Relaxed surfaces of Zr3GeN (Cmcm)

Miller indices refer to the conventional cell with roughly a = 3.5 Å, b = 11.2 Å, c = 8.6 Å. A slab's termination, or an adsorbate's site, needn't be the most stable one. Unless it was free, the lattice is the bulk crystal's, which may come from another functional.

A (130) slab (10 Ge, 10 N and 30 Zr atoms), relaxed in r2SCAN:
50
Lattice="7.6658 0 0 0 8.6373 0 0 0 26.4381" pbc="T T F"
Ge 2.017 6.478 7.377
Zr 4.699 6.478 7.817
Zr 7.361 4.828 7.94
Zr 7.361 8.128 7.94
N 5.171 4.325 8.159
N 5.171 8.63 8.159
Ge 0.725 2.159 8.268
Zr 2.981 0.448 8.467
Zr 2.981 3.871 8.467
Zr 5.657 2.159 8.649
Ge 7.307 6.478 10.09
Zr 2.401 6.478 10.212
Zr 5.103 4.759 10.457
Zr 5.103 8.197 10.457
N 2.846 0.017 10.662
N 2.846 4.302 10.662
Zr 0.607 0.477 10.864
Zr 0.607 3.842 10.864
Zr 3.366 2.159 11.126
Ge 6.108 2.159 11.312
Ge 4.925 6.478 12.622
Zr 0.01 6.478 12.791
Zr 2.698 4.768 12.929
Zr 2.698 8.188 12.929
N 0.472 0 13.219
N 0.472 4.319 13.219
Zr 5.911 0.45 13.509
Zr 5.911 3.869 13.509
Zr 0.933 2.159 13.647
Ge 3.684 2.159 13.816
Ge 2.501 6.478 15.126
Zr 5.243 6.478 15.312
Zr 0.336 4.796 15.574
Zr 0.336 8.16 15.574
N 5.763 4.336 15.776
N 5.763 8.62 15.776
Zr 3.506 0.44 15.982
Zr 3.506 3.879 15.982
Zr 6.208 2.159 16.226
Ge 1.302 2.159 16.349
Zr 2.952 6.478 17.789
Zr 5.629 4.766 17.971
Zr 5.629 8.19 17.971
Ge 0.219 6.478 18.17
N 3.438 0.007 18.279
N 3.438 4.312 18.279
Zr 1.248 0.509 18.498
Zr 1.248 3.809 18.498
Zr 3.91 2.159 18.621
Ge 6.592 2.159 19.061

A (011) slab (6 Ge, 6 N and 18 Zr atoms), relaxed in r2SCAN:
30
Lattice="3.5007 0 0 0 14.1196 0 0 0 24.4521" pbc="T T F"
Zr 1.75 10.68 7.642
Zr 0 13.267 7.624
Zr 0 3.015 8.42
N 1.75 4.39 8.705
Ge 1.75 0.864 8.822
Ge 1.75 8.062 8.799
N 0 11.47 8.816
Zr 0 5.861 9.258
Zr 1.75 12.383 10.08
Zr 0 9.703 10.181
Zr 1.75 3.615 10.915
Zr 0 0.904 10.992
Zr 1.75 7.423 11.636
N 1.75 1.776 12.226
Ge 0 5.323 12.156
N 0 8.836 12.226
Ge 0 12.349 12.297
Zr 1.75 10.249 12.816
Zr 0 2.648 13.46
Zr 1.75 14.057 13.537
Zr 0 7.968 14.271
Zr 1.75 5.289 14.372
Zr 0 11.811 15.194
Ge 1.75 2.688 15.63
N 0 6.202 15.636
Ge 1.75 9.61 15.653
N 1.75 13.282 15.747
Zr 0 0.537 16.032
Zr 0 4.405 16.828
Zr 1.75 6.992 16.81

A (132) slab (10 Ge, 10 N and 30 Zr atoms), relaxed in r2SCAN:
50
Lattice="7.6658 0 0 -2.8697 10.031 0 0 0 25.2119" pbc="T T F"
Ge 3.29 1.747 7.534
Zr 0.622 1.667 7.694
Zr 4.316 8.463 7.876
N -0.026 3.691 8.201
Zr 2.161 4.211 8.312
Zr 5.441 3.175 8.361
N 2.373 8.704 8.434
Ge 4.514 5.831 8.626
Zr 0.252 9.032 8.651
Zr -0.47 5.742 8.998
Zr 5.744 0.363 9.728
Ge 0.852 0.182 9.841
Zr 2.272 7.125 9.926
Zr 2.997 1.903 10.387
N 5.251 2.451 10.441
N 0.017 7.427 10.351
Zr -0.137 2.911 10.46
Zr 5.419 7.652 10.81
Ge 2.058 4.564 10.991
Zr 4.806 4.529 11.143
Zr 0.471 9.073 11.861
Ge 3.223 8.959 12.027
Zr -0.145 5.908 12.154
Zr 0.629 0.589 12.62
N 2.87 1.125 12.606
Zr 5.11 1.661 12.592
N 5.268 6.14 12.606
Zr 3.015 6.373 13.058
Ge -0.353 3.322 13.185
Zr 2.398 3.208 13.351
Zr -1.936 7.751 14.069
Ge 0.812 7.717 14.221
Zr 5.116 4.629 14.402
Zr 2.743 0.346 14.825
Zr 3.007 9.37 14.751
N -2.381 9.83 14.771
N 2.853 4.854 14.861
Zr 0.598 5.155 15.286
Ge 4.888 2.068 15.37
Zr -0.005 1.887 15.484
Zr 3.34 6.539 16.214
Zr 2.617 3.248 16.561
Ge -1.645 6.45 16.586
N 0.497 3.577 16.778
Zr 0.708 8.07 16.9
Zr -2.571 9.106 16.851
N 2.896 8.589 17.011
Zr 6.219 3.817 17.335
Zr 5.118 0.582 17.518
Ge 2.449 0.503 17.678

A (023) slab (16 Ge, 16 N and 48 Zr atoms), relaxed in r2SCAN:
80
Lattice="7.0015 0 0 1.7504 18.8497 0 0 0 25.2362" pbc="T T F"
N 1.75 17.072 7.835
Ge 3.548 13.432 8.219
Ge 6.955 13.431 8.217
Zr 3.4 17.99 8.537
Zr 7.101 17.988 8.538
Zr 1.746 4.511 8.585
Zr 5.255 4.517 8.588
Zr 5.251 8.445 8.65
Zr 1.751 8.457 8.652
N 3.502 9.832 8.685
N 7 9.831 8.683
Zr 3.502 1.925 9.038
Zr 1.751 11.418 8.972
Zr 5.251 11.393 8.989
Zr 1.75 15.3 9.001
Zr 6.998 1.882 9.065
Zr 5.252 15.366 9.134
Ge 3.498 6.409 9.452
Ge 7.003 6.412 9.452
N 1.742 2.984 10.081
N 5.259 2.98 10.083
Ge 5.251 18.375 10.665
Ge 1.751 18.433 10.771
Zr 3.5 9.503 10.999
Zr 7.001 9.502 10.997
Zr 7.008 13.415 11.05
Zr 3.501 4.087 11.143
Zr 3.494 13.411 11.054
Zr 7.001 4.091 11.155
N 1.752 14.905 11.272
N 5.25 14.919 11.281
Zr 1.751 6.85 11.572
Zr 5.25 6.851 11.572
Zr 3.48 16.397 11.578
Zr 7.022 16.399 11.594
Zr 1.764 1.436 11.699
Zr 5.238 1.432 11.711
Ge 1.748 11.414 11.901
Ge 5.254 11.416 11.908
N 3.5 7.949 12.619
N 7.003 7.95 12.618
Ge 1.753 4.484 13.335
Ge 5.249 4.482 13.328
Zr 1.737 14.462 13.537
Zr 5.264 14.466 13.525
Zr 5.23 18.349 13.642
Zr 1.75 9.048 13.665
Zr 5.252 9.048 13.664
Zr 1.771 18.351 13.658
N 1.749 0.993 13.964
N 5.252 0.979 13.955
Zr 3.501 11.807 14.081
Zr 7.001 11.811 14.093
Zr 3.495 2.483 14.186
Zr 7.008 2.487 14.182
Zr 3.501 6.397 14.239
Zr 7.002 6.395 14.237
Ge 3.5 16.315 14.465
Ge 7.002 16.373 14.572
N 1.759 12.915 15.155
N 5.243 12.918 15.154
Ge 3.499 9.486 15.785
Ge 7.004 9.489 15.784
Zr 5.25 0.532 16.102
Zr 1.751 0.598 16.235
Zr 5.251 4.505 16.247
Zr 3.504 14.016 16.171
Zr 7 13.973 16.198
Zr 1.75 4.48 16.264
N 3.502 6.067 16.553
N 7.001 6.067 16.552
Zr 1.75 7.441 16.584
Zr 5.252 7.454 16.586
Zr 5.247 11.382 16.648
Zr 1.755 11.387 16.651
Zr 1.851 16.758 16.699
Zr 5.152 16.76 16.699
Ge 3.547 2.467 17.02
Ge 6.954 2.466 17.017
N 3.502 17.676 17.401

A (133) slab (12 Ge, 12 N and 36 Zr atoms), relaxed in r2SCAN with the first 25 atoms held:
60
Lattice="7.6658 0 0 -0.4717 11.5388 0 0 0 26.7411" pbc="T T F"
Zr 2.873 9.477 11.318
Ge 5.611 9.363 11.447
Ge 2.055 3.568 11.476
N 0 6.465 11.461
Zr 4.793 3.454 11.605
Zr 5.414 6.613 11.972
Zr 0.146 10.864 12.332
N 2.398 11.389 12.416
Zr 5.122 0.375 12.5
Zr -0.146 4.627 12.86
Zr 0.475 7.786 13.227
Ge 7.323 1.877 13.385
N 5.268 4.774 13.371
Ge 3.213 7.672 13.356
Zr 2.395 1.763 13.514
Zr 3.016 4.921 13.882
Zr 5.414 9.173 14.241
N 0 9.698 14.325
Zr 2.252 10.223 14.409
Zr 5.122 2.936 14.769
Zr 5.742 6.095 15.136
Ge 4.925 0.186 15.294
N 2.87 3.083 15.28
Ge 0.815 5.981 15.265
Zr -0.003 0.071 15.423
Ge 3.259 1.406 7.538
Zr 0.585 1.364 7.738
N 4.459 9.648 7.999
Zr 2.512 10.078 8.232
Zr 5.413 2.659 8.624
N -0.039 3.209 8.59
Zr 2.165 3.703 8.787
Zr 4.521 7.961 9.122
Zr 5.259 11.127 9.29
Ge 4.519 5.188 9.397
N 2.394 8.235 9.5
Ge 0.329 11.031 9.604
Zr 7.199 5.068 9.768
Zr 0.204 8.252 10.108
Zr 2.999 1.021 10.386
N 5.254 1.511 10.508
Zr 7.514 2.012 10.653
Zr 2.301 6.306 10.846
Zr 0.569 3.247 15.905
Zr 3.02 7.554 16.093
N 5.29 8.047 16.225
Zr -0.104 8.524 16.33
Zr 2.672 1.297 16.648
Zr 3.331 4.503 16.97
Ge 2.065 10.074 17.134
N 0.478 1.349 17.233
Zr 4.817 9.944 17.339
Ge 6.012 4.359 17.355
Zr 6.03 1.622 17.576
Zr 0.696 5.886 17.963
Zr 5.135 6.903 18.123
N 2.904 6.364 18.154
Zr -0.106 11.002 18.436
Zr 2.287 8.214 19.001
Ge 7.263 8.23 19.191

A (134) slab (14 Ge, 14 N and 42 Zr atoms), relaxed in r2SCAN:
70
Lattice="7.6658 0 0 1.9264 13.367 0 0 0 27.6073" pbc="T T F"
Ge 3.357 0.851 7.603
Zr 0.619 1.027 7.762
Zr 4.804 11.31 8.008
Zr 5.406 2.201 8.805
N 7.649 2.724 8.847
N 4.485 9.444 8.967
Zr 2.212 3.152 9.095
Zr 7.619 12.515 9.198
Ge 2.706 12.322 9.35
Zr 2.439 9.581 9.516
Ge 4.555 4.647 9.885
Zr 4.566 7.511 9.986
Zr 7.247 4.416 10.25
Zr 2.957 0.357 10.39
N 2.412 7.598 10.436
N 5.235 0.814 10.548
Zr 7.509 1.286 10.748
Zr 5.249 10.533 10.84
Ge 7.963 10.445 10.963
Zr 7.884 7.559 11.06
Zr 2.347 5.537 11.448
Ge 2.041 2.731 11.76
Zr 4.797 2.59 11.88
Zr 2.51 11.777 12.044
N 7.693 5.557 12.107
N 4.788 12.265 12.186
Zr 7.032 12.782 12.361
Ge 5.612 8.417 12.486
Zr 2.865 8.608 12.458
Zr 5.438 5.647 12.589
Zr 7.519 3.571 13.308
Ge 7.294 0.788 13.468
Zr 2.361 0.642 13.562
Zr 7.786 9.824 13.655
N 5.268 3.635 13.804
N 2.398 10.318 13.804
Zr 8.174 6.627 14.045
Zr 4.676 10.813 13.952
Ge 3.242 6.481 14.139
Zr 3.017 3.698 14.299
Zr 5.097 1.623 15.018
Zr 1.931 12.028 15.15
Ge 6.85 12.219 15.121
Zr 5.43 7.855 15.247
N 7.674 8.372 15.421
N 2.843 1.713 15.501
Zr 2.286 8.86 15.563
Zr 5.738 4.679 15.727
Ge 0.829 4.539 15.848
Zr 0.522 1.732 16.159
Zr 4.578 13.077 16.547
Ge 4.499 10.192 16.645
Zr 7.213 10.103 16.767
Zr 3.027 5.983 16.859
N 5.3 6.455 17.059
Zr 7.579 6.912 17.217
N 2.384 13.039 17.171
Zr 3.289 2.853 17.358
Zr 7.896 13.126 17.621
Ge 5.98 2.623 17.722
Zr 2.357 11.055 18.091
Ge 2.09 8.315 18.258
Zr 4.843 8.122 18.409
Zr 0.658 4.118 18.513
N 7.977 11.192 18.64
N 2.886 4.546 18.76
Zr 5.13 5.068 18.802
Zr 7.658 9.327 19.599
Zr 2.251 6.242 19.845
Ge 7.179 6.418 20.004

A (152) slab (12 Ge, 12 N and 36 Zr atoms), relaxed in r2SCAN:
60
Lattice="10.382 0 0 -4.4798 9.4228 0 0 0 24.4977" pbc="T T F"
Ge 1.643 5.11 7.467
Zr 2.231 2.213 7.645
Zr 4.851 0.302 7.748
N 4.387 2.423 7.925
Zr 5.289 7.68 7.967
Ge 7.536 0.081 8.105
Zr -0.99 6.573 8.096
N -3.044 7.161 8.156
Zr 4.096 4.583 8.411
Zr 6.589 2.711 8.474
Ge -1.403 4.119 9.223
Zr 9.664 1.335 9.267
Zr -2.571 8.943 9.315
Zr 2.257 6.99 9.47
N 4.493 6.435 9.608
N 1.506 1.74 9.665
Zr 6.772 5.797 9.756
Zr 1.235 3.924 10.058
Ge 0.037 8.515 10.081
Zr 3.773 1.953 10.167
Zr 6.721 0.646 10.914
Ge 5.996 3.451 11.001
Zr 4.854 8.172 11.04
N 1.543 5.696 11.349
Zr -0.729 6.137 11.268
N 8.971 0.94 11.364
Zr 3.778 5.173 11.466
Zr 0.851 1.261 11.827
Zr 8.632 3.135 11.799
Ge -2.926 7.793 11.794
Ge 3.032 2.772 12.703
Zr 1.856 7.43 12.698
Zr -0.745 9.305 12.67
Zr 6.71 5.393 13.032
N 5.997 0.203 13.134
N -1.437 4.87 13.149
Zr 0.835 4.429 13.23
Zr 5.634 2.394 13.457
Ge 4.493 7.115 13.497
Zr 8.247 0.497 13.583
Zr -3.666 8.613 14.331
Ge 0.069 2.051 14.417
Zr -1.128 6.642 14.439
Zr 3.716 4.769 14.742
N -1.4 8.826 14.833
N 5.995 4.13 14.889
Zr 8.231 3.575 15.027
Zr 2.678 1.622 15.183
Zr 0.824 9.231 15.231
Ge 1.509 6.447 15.275
Zr 3.899 7.854 16.024
Zr 6.393 5.983 16.087
N 3.151 3.405 16.341
Ge 7.432 1.062 16.393
Zr 1.097 3.993 16.402
Zr 5.199 2.886 16.531
N 6.101 8.143 16.573
Zr -0.264 0.841 16.75
Zr -2.125 8.352 16.853
Ge -1.536 5.456 17.031

A (131) slab (10 Ge, 10 N and 30 Zr atoms), relaxed in r2SCAN with the first 19 atoms held:
50
Lattice="7.6658 0 0 2.398 9.006 0 0 0 26.5911" pbc="T T F"
N 5.268 7.561 11.353
Zr 3.016 7.911 11.753
Zr 3.344 0.5 12.392
Zr 5.122 3.209 12.429
Ge 6.082 0.451 12.557
N 2.87 2.697 12.576
Ge 7.323 4.943 12.594
Zr 0.618 2.186 12.722
Zr 2.395 4.895 12.759
Zr 5.122 6.489 13.398
N 2.87 6.839 13.799
Zr 8.283 7.189 14.199
Zr 3.344 8.784 14.838
Zr 2.724 2.486 14.875
N 8.137 1.975 15.022
Ge 4.925 4.221 15.04
Ge 6.082 8.735 15.003
Zr 5.885 1.464 15.168
Zr 7.663 4.172 15.205
Ge 3.327 2.078 7.53
Zr 0.65 2.094 7.644
Ge 4.499 6.453 7.593
N 7.665 4.142 7.703
Zr 2.225 4.71 7.687
Zr 5.42 3.712 7.963
Zr 7.192 6.28 8.001
Zr 2.155 7.877 8.592
N 7.632 8.183 8.991
Zr 5.414 8.672 9.238
Zr 5.717 1.173 9.874
Ge 0.815 1.141 10.107
Zr 7.525 3.897 10.06
Zr 3.011 2.916 10.243
N 5.269 3.429 10.155
Ge 2.05 5.675 10.189
Zr 4.798 5.637 10.328
Zr 7.489 7.214 11.027
Zr 2.741 5.727 15.928
N 8.17 6.109 16.264
Zr 5.856 6.508 16.64
Zr 8.645 8.068 17.223
Zr 8.014 1.814 17.267
Zr 3.62 0.744 17.52
N 5.815 1.211 17.477
Zr 5.316 3.377 17.52
Ge 3.675 8.109 17.573
Ge 2.583 3.396 17.981
Zr 7.923 5.048 18.189
N 5.805 5.244 18.548
Zr 3.875 5.761 18.905

A (131) slab (20 Ge, 20 N and 60 Zr atoms), relaxed in r2SCAN:
100
Lattice="9.3198 0 0 -3.9449 14.8154 0 0 0 27.2301" pbc="T T F"
N 0.093 0.484 7.844
Zr -0.267 2.419 8.039
Zr -2.203 9.768 8.093
Ge 0.886 4.925 8.41
Ge -1.141 12.265 8.432
Zr 1.988 0.06 8.578
Ge 5.354 4.696 8.627
Ge 3.334 12.07 8.6
N 3.944 1.112 8.724
Zr 3.097 6.524 8.681
Zr 0.051 7.501 8.652
N 1.989 8.507 8.742
Zr 1.086 13.907 8.652
Zr 0.939 10.501 8.944
Zr 2.904 3.118 8.96
Zr 3.957 9.484 9.023
Zr 5.902 2.076 9.055
Zr 4.263 14.663 9.442
Zr 6.212 7.272 9.6
N 7.987 2.176 9.909
N 6.012 9.571 9.942
Zr 7.765 4.425 10.327
Zr 5.8 11.818 10.297
Zr 0.674 2.166 11.048
Zr -1.29 9.558 11.008
Zr 3.721 1.133 11.078
Zr 1.77 8.548 11.098
Ge -2.63 14.31 11.13
N 2.666 3.196 11.182
Ge -0.647 6.896 11.172
Ge 4.019 6.873 11.208
N 0.704 10.607 11.172
Ge 2.041 14.301 11.164
Zr 1.619 5.253 11.268
Zr 2.728 11.62 11.335
Zr -0.349 12.652 11.257
Zr 4.693 4.197 11.363
Zr 6.945 2.017 12.009
Zr 4.966 9.431 12.009
N 6.698 4.263 12.383
N 4.723 11.681 12.36
Zr 6.431 6.528 12.792
Zr 4.461 13.939 12.773
Zr -0.621 4.326 13.433
Zr -2.594 11.733 13.401
Zr 2.442 3.3 13.478
Zr 0.466 10.707 13.459
Ge 0.022 1.639 13.609
Ge 4.696 1.61 13.621
N 1.376 5.326 13.626
Ge 2.725 9.012 13.638
Ge -1.953 9.053 13.592
N -0.603 12.739 13.605
Zr 3.366 6.332 13.829
Zr 0.306 7.358 13.771
Zr 1.393 13.739 13.797
Zr -1.669 14.765 13.752
Zr 3.661 11.537 14.438
Zr 5.631 4.126 14.457
N 3.395 13.802 14.847
N 5.37 6.384 14.87
Zr 7.092 1.232 15.221
Zr 5.126 8.634 15.221
Zr 7.365 6.445 15.895
Zr 5.399 13.868 15.867
N 2.051 0.053 16.048
Zr 1.122 5.413 15.973
Ge 6.074 11.192 16.022
Zr -0.846 12.812 15.962
Ge 3.402 3.755 16.1
Ge 8.052 3.764 16.066
N 0.068 7.458 16.058
Zr -0.997 9.517 16.132
Ge 1.419 11.169 16.058
Zr 4.043 1.083 16.182
Zr 0.997 2.117 16.152
Zr 2.062 8.507 16.222
Zr 4.293 6.247 16.933
Zr 2.328 13.64 16.903
N 6.051 1.074 17.321
N 4.08 8.494 17.289
Zr 3.88 10.793 17.63
Zr 5.829 3.402 17.788
Zr 8.135 1.174 18.175
Zr 6.135 8.581 18.207
Zr 1.813 0.131 18.27
Zr -0.167 7.564 18.286
N 0.773 2.138 18.507
N -1.216 9.558 18.488
Zr -2.325 11.541 18.549
Zr -0.314 4.158 18.578
Ge 6.759 5.995 18.631
Zr 0.722 10.564 18.578
Ge 4.738 13.369 18.603
Zr 2.73 3.19 18.652
Ge 1.913 5.8 18.798
Ge -0.114 13.14 18.82
Zr 2.976 8.297 19.137
Zr 4.984 0.831 19.191
N 4.624 2.765 19.386

A (113) slab (20 Ge, 20 N and 60 Zr atoms), relaxed in r2SCAN:
100
Lattice="5.8527 0 0 0.4292 26.4601 0 0 0 25.9044" pbc="T T F"
N 6.264 26.182 7.937
Zr 1.421 9.459 8.052
Zr 4.523 22.611 8.102
Zr 2.728 6.432 8.258
Zr 5.835 19.612 8.267
Ge 1.847 21.843 8.331
Ge 4.623 8.688 8.363
Ge 3.221 2.222 8.478
Ge 0.557 15.315 8.483
Zr 4.008 11.3 8.695
Zr 1.178 12.538 8.702
Zr 1.298 24.517 8.656
Zr 4.415 25.82 8.672
N 1.041 5.358 8.829
N 4.148 18.532 8.838
Zr 5.056 4.192 9.137
Zr 2.313 17.387 9.143
Zr 0.691 1.257 9.16
Zr 3.772 14.477 9.223
N 2.087 10.683 9.713
N 5.243 23.922 9.715
Zr 0.368 7.04 10.029
Zr 3.49 20.231 10.047
Zr 1.962 4.031 10.27
Zr 5.095 17.205 10.26
N 5.886 2.823 10.719
Zr 2.946 8.805 10.736
N 3.151 16.025 10.723
Zr 6.077 22.009 10.747
Ge 3.766 6.128 10.758
Zr 6 10.084 10.812
Ge 5.239 12.789 10.78
Ge 1.026 19.319 10.77
Zr 3.319 23.291 10.843
Ge 2.518 26.007 10.767
Zr 3.985 1.61 11.179
Zr 1.234 14.825 11.226
Zr 2.697 11.967 11.442
Zr 5.847 25.167 11.499
N 1.042 8.177 11.864
N 4.171 21.381 11.873
Zr 5.27 4.397 12.261
Zr 2.552 17.593 12.28
Zr 3.987 14.747 12.447
Zr 0.851 1.529 12.453
Ge 2.708 3.611 12.924
Zr 1.916 6.32 12.906
Ge 5.845 16.816 12.942
Zr 5.045 19.52 12.924
N 4.806 0.289 12.952
Zr 4.996 7.518 12.98
Ge 4.195 10.222 12.963
N 2.094 13.519 12.952
Zr 2.272 20.719 12.998
Ge 1.48 23.427 12.981
Zr 0.201 12.291 13.458
Zr 3.337 25.509 13.451
Zr 1.636 9.446 13.625
Zr 4.77 22.641 13.644
N 5.869 5.658 14.032
N 3.146 18.862 14.04
Zr 4.194 1.871 14.405
Zr 1.49 15.072 14.462
Zr 2.954 12.213 14.678
Zr 6.056 25.428 14.726
Ge 1.67 1.032 15.137
Zr 0.869 3.747 15.061
Ge 3.162 7.72 15.134
Ge 4.802 14.25 15.124
Zr 4.04 16.954 15.092
Ge 0.422 20.911 15.146
Zr 3.964 5.03 15.158
N 1.037 11.014 15.181
Zr 1.242 18.233 15.168
N 4.155 24.215 15.186
Zr 4.946 9.834 15.645
Zr 2.226 23.007 15.634
Zr 0.698 6.807 15.858
Zr 3.82 19.999 15.875
N 4.797 3.117 16.189
N 2.101 16.355 16.191
Zr 0.416 12.561 16.682
Zr 3.497 25.781 16.744
Zr 1.875 9.651 16.761
Zr 4.985 22.846 16.767
N 5.893 8.506 17.066
N 3.147 21.68 17.075
Zr 5.626 1.218 17.232
Zr 2.889 2.521 17.248
Zr 3.01 14.5 17.202
Zr 6.033 15.739 17.209
Ge 3.631 11.723 17.421
Ge 0.967 24.816 17.426
Ge 5.417 18.35 17.542
Ge 2.341 5.195 17.574
Zr 4.206 7.426 17.637
Zr 1.46 20.606 17.647
Zr 5.518 4.428 17.802
Zr 2.767 17.579 17.853
N 3.777 0.857 17.967

A (114) slab (12 Ge, 12 N and 36 Zr atoms), relaxed in r2SCAN:
60
Lattice="5.8527 0 0 -1.6648 15.9106 0 0 0 25.596" pbc="T T F"
Ge 3.401 1.836 7.708
Zr 2.37 14.948 7.733
Zr 2.723 6.25 8.09
Zr 1.412 9.244 8.314
Zr 0.661 1.051 8.379
N 2.96 13.08 8.431
N 1.03 5.092 8.499
Ge 4.542 8.536 8.47
Zr 5.058 3.903 8.644
Zr 3.948 11.21 9.015
Zr 1.2 12.284 9.401
Ge 0.456 15.052 9.631
Zr 1.977 3.563 9.726
Zr 0.343 6.622 9.902
N 0.028 2.331 10.062
N 2.059 10.272 10.088
Zr 3.815 14.132 10.226
Zr 3.972 1.076 10.394
Ge 3.751 5.598 10.521
Zr 2.934 8.276 10.846
Zr 0.137 9.506 11.116
Ge -0.651 12.166 11.45
Zr 0.897 0.848 11.594
Zr 5.281 3.684 11.778
N 1.026 7.489 11.884
N 3.165 15.458 11.895
Zr 2.681 11.3 11.982
Zr 1.229 14.17 12.177
Ge 2.728 2.831 12.345
Zr 1.909 5.505 12.677
Zr 4.99 6.678 12.919
Ge 4.171 9.352 13.251
Zr 4.006 13.924 13.419
Zr 4.219 0.883 13.614
N 0.021 4.694 13.712
N 2.07 12.636 13.701
Zr 1.619 8.499 13.818
Zr 0.15 11.336 14.002
Ge 1.698 0.017 14.146
Zr 0.91 2.677 14.48
Zr 3.966 3.907 14.75
Ge 3.149 6.585 15.075
Zr 2.927 11.108 15.201
Zr 1.42 13.961 15.37
N 4.84 1.912 15.508
N 1.019 9.852 15.534
Zr 0.704 5.561 15.694
Zr 4.922 8.62 15.87
Ge -1.073 13.042 15.965
Zr 4.035 15.809 16.195
Zr 2.952 0.973 16.581
Zr 1.841 8.28 16.952
Ge 2.358 3.647 17.126
N 0.017 7.091 17.097
Zr 0.386 11.132 17.217
N 2.275 15.014 17.165
Zr 5.488 2.94 17.282
Zr 4.176 5.933 17.506
Ge 3.499 10.347 17.888
Zr 2.864 13.146 17.863

A (112) slab (16 Ge, 16 N and 48 Zr atoms), relaxed in r2SCAN:
80
Lattice="11.1186 0 0 -2.2045 11.4959 0 0 0 25.5692" pbc="T T F"
N 3.23 0.944 7.9
N 8.738 0.651 7.986
Ge -0.456 3.873 8.022
Ge -1.636 9.309 8.072
Zr 1.815 2.36 8.295
Zr 0.729 8.095 8.371
Zr 4.987 1.612 8.665
Zr 8.227 2.449 8.766
Zr 3.95 7.278 8.752
Zr 6.984 8.184 8.849
Zr 10.558 0.23 8.879
Zr 6.323 5.21 9.038
Zr 9.43 6.124 8.973
Zr 5.284 10.941 9.034
Ge 3.878 4.034 9.28
Ge 2.847 9.669 9.316
Zr 0.362 11.089 9.338
Zr 1.391 5.412 9.508
N 1.136 1.31 10.084
N 6.744 1.264 10.107
N 5.577 7 10.195
N -0.004 7.075 10.171
Zr -0.305 2.972 10.79
Ge 8.41 4.39 10.813
Ge 7.291 10.109 10.819
Zr -1.414 8.726 10.872
Zr 2.846 2.262 11.314
Zr 5.953 3.082 11.346
Zr 1.754 7.997 11.323
Zr 4.831 8.818 11.403
Zr 5.265 0.126 11.494
Zr 4.146 5.854 11.569
Zr 7.27 6.734 11.646
Zr 8.372 0.967 11.667
Zr 0.393 0.29 12.015
Ge 1.712 4.632 12.12
Zr -0.727 6.053 12.071
Ge 0.63 10.391 12.09
N 4.519 1.931 12.758
N 10.083 1.923 12.755
N 3.389 7.677 12.812
N 8.944 7.685 12.815
Ge 6.197 4.976 13.449
Zr 8.635 3.555 13.498
Ge 5.074 10.712 13.479
Zr 7.515 9.318 13.554
Zr 0.639 2.874 13.924
Zr -0.463 8.641 13.902
Zr 3.763 3.754 14
Zr 2.643 9.482 14.076
Zr 3.077 0.79 14.166
Zr 6.154 1.611 14.247
Zr 1.955 6.526 14.223
Zr 5.062 7.346 14.255
Zr 9.322 0.882 14.697
Ge -0.502 5.218 14.756
Zr 8.213 6.636 14.779
Ge -1.587 10.995 14.75
N 7.912 2.533 15.398
N 2.332 2.607 15.375
N 1.165 8.344 15.462
N 6.772 8.298 15.485
Zr 6.518 4.196 16.061
Zr 5.342 10.014 16.231
Ge 4.03 5.574 16.289
Ge 2.857 11.435 16.254
Zr 1.586 4.398 16.532
Zr 0.42 10.163 16.535
Zr 9.597 3.484 16.596
Zr 0.924 1.424 16.72
Zr 8.469 9.378 16.69
Zr 3.958 2.329 16.817
Zr -0.319 7.159 16.803
Zr 2.921 7.996 16.904
Zr 7.179 1.513 17.198
Zr 6.093 7.248 17.274
Ge 9.544 0.299 17.497
Ge 8.364 5.735 17.548
N -0.83 8.957 17.583
N 4.678 8.664 17.669

A (153) slab (14 Ge, 14 N and 42 Zr atoms), relaxed in r2SCAN with the first 25 atoms held:
70
Lattice="10.382 0 0 -1.5287 10.3209 0 0 0 25.9802" pbc="T T F"
Zr 2.227 1.328 10.897
N 4.48 1.553 11.374
Ge 1.517 4.12 11.394
Ge 5.914 9.306 11.354
Zr 6.733 1.777 11.852
Zr 4.129 3.66 12.097
Zr -0.698 5.67 12.148
N 7.431 6.198 12.162
Zr 5.178 6.725 12.176
Zr 0.35 8.735 12.228
Zr 9.657 0.298 12.473
Ge 2.962 8.275 12.93
N 1.529 0.522 12.95
Ge 8.948 3.089 12.97
Zr 3.782 0.746 13.428
Zr 1.178 2.629 13.673
Zr 6.733 4.639 13.724
N 4.48 5.167 13.738
Zr 2.227 5.694 13.752
Zr 7.781 7.704 13.804
Zr 5.178 9.588 14.049
Ge 5.997 2.058 14.546
Ge 0.011 7.245 14.506
N 7.431 9.812 14.526
Zr -0.698 10.036 15.004
Zr 0.35 1.532 7.723
Zr 8.171 3.434 7.864
Ge 3.002 1.235 8.089
N -0.059 3.578 8.21
Ge 7.53 6.302 8.203
Zr 2.121 3.787 8.794
Zr -0.395 5.63 9.044
Zr 0.851 8.807 9.042
Zr 4.932 7.645 9.061
Zr 7.881 0.528 9.185
N 2.873 8.201 9.209
Zr 5.143 2.319 9.394
N 7.412 2.586 9.768
Ge 4.504 5.073 9.782
Ge -1.442 10.305 9.859
Zr 9.682 2.744 10.341
N 0.005 7.235 10.532
Zr 8.119 7.742 10.543
Zr 7.13 4.674 10.554
Zr 2.273 6.636 10.578
Zr 3.322 9.773 10.653
Zr 8.595 1.592 15.173
Zr 3.779 3.622 15.353
N 1.508 4.136 15.363
Zr 4.807 6.668 15.353
Zr 9.591 4.671 15.452
Zr 2.235 8.607 15.561
Ge 3.028 1.093 16.118
N 4.52 8.747 16.093
Ge 7.428 6.331 16.169
Zr 6.765 9.065 16.536
Zr 5.668 0.548 16.78
Zr 6.739 3.71 16.821
Zr 0.763 2.524 16.851
N 8.933 2.993 16.93
Zr 1.905 5.695 16.875
Zr -0.563 7.56 17.124
Ge 4.428 5.233 17.74
N 1.634 7.772 17.701
Ge -1.475 10.112 17.892
Zr 3.767 8.013 18.024
Zr 8.225 1.492 18.247
N 6.225 2.168 18.238
Zr 1.179 9.852 18.214
Zr 4.206 2.619 18.383
